Relaxed surfaces of ZrSiSb (Pnma)

Miller indices refer to the conventional cell with roughly a = 7.0 Å, b = 3.8 Å, c = 9.3 Å. A slab's termination, or an adsorbate's site, needn't be the most stable one. Unless it was free, the lattice is the bulk crystal's, which may come from another functional.

A (101) slab (8 Sb, 8 Si and 8 Zr atoms), relaxed in r2SCAN:
24
Lattice="3.7497 0 0 0 11.8033 0 0 0 25.7863" pbc="T T F"
Sb 0.937 2.439 7.424
Zr 2.812 0.364 7.945
Sb 2.812 9.285 8.501
Si 0.937 5.684 9.377
Zr 2.812 3.541 9.462
Si 0.937 10.993 9.702
Si 2.812 0.715 10.569
Zr 0.937 8.158 10.567
Si 2.812 6.013 10.861
Sb 0.937 2.649 11.553
Zr 0.937 11.522 12.46
Sb 2.812 9.282 12.652
Sb 0.937 6.505 13.134
Zr 2.812 4.266 13.326
Sb 2.812 1.335 14.233
Si 0.937 9.775 14.926
Si 0.937 3.269 15.218
Zr 2.812 7.629 15.22
Si 2.812 4.794 16.085
Zr 0.937 0.443 16.324
Si 2.812 10.104 16.41
Sb 0.937 6.502 17.285
Zr 0.937 3.621 17.841
Sb 2.812 1.545 18.362

A (100) slab (8 Sb, 8 Si and 8 Zr atoms), relaxed in r2SCAN with the first 10 atoms held:
24
Lattice="3.7497 0 0 0 9.6068 0 0 0 28.7856" pbc="T T F"
Sb 2.812 6.066 12.338
Si 2.812 0.356 12.409
Zr 2.812 3.216 13.346
Zr 0.937 8.02 13.421
Sb 0.937 1.262 14.428
Si 0.937 5.159 14.358
Si 2.812 4.447 15.838
Sb 2.812 8.345 15.767
Zr 2.812 1.587 16.775
Zr 0.937 6.391 16.849
Si 0.937 3.045 8.417
Sb 2.812 8.443 8.886
Si 2.812 4.398 8.953
Zr 2.812 1.596 9.962
Zr 0.937 6.433 9.981
Si 0.937 9.21 10.851
Sb 0.937 3.64 11.124
Si 0.937 9.293 17.711
Sb 0.937 3.53 17.843
Si 2.812 0.382 19.256
Sb 2.812 6.026 19.359
Zr 2.812 3.053 20.01
Zr 0.937 8.117 20.049
Sb 0.937 1.223 21.324

A (102) slab (12 Sb, 12 Si and 12 Zr atoms), relaxed in r2SCAN with the first 14 atoms held:
36
Lattice="3.7497 0 0 0 16.7451 0 0 0 26.7024" pbc="T T F"
Sb 2.812 4.028 11.334
Sb 2.812 8.144 11.434
Si 0.937 10.318 11.851
Si 2.812 11.939 12.116
Sb 0.937 14.112 12.533
Sb 0.937 1.483 12.633
Si 0.937 5.162 13.234
Zr 2.812 16.221 13.613
Zr 0.937 7.91 13.656
Zr 2.812 3.219 14.246
Zr 0.937 11.653 14.288
Si 2.812 5.966 14.667
Sb 2.812 9.645 15.268
Sb 2.812 13.761 15.369
Sb 2.812 2.869 7.323
Si 0.937 4.564 8.141
Sb 0.937 8.273 8.148
Si 2.812 6.351 8.337
Sb 0.937 12.545 8.81
Si 0.937 16.286 9.361
Zr 0.937 2.3 9.711
Zr 2.812 10.576 9.716
Zr 2.812 14.281 10.243
Zr 0.937 6.055 10.446
Si 2.812 0.325 10.642
Si 0.937 15.988 15.699
Si 2.812 0.845 15.968
Sb 0.937 3.189 16.65
Zr 2.812 5.397 17.224
Si 0.937 11.013 17.228
Zr 0.937 13.772 17.666
Zr 0.937 0.509 18.005
Zr 2.812 9.168 18.125
Si 2.812 11.785 18.546
Sb 0.937 7.029 18.639
Sb 2.812 15.491 19.231
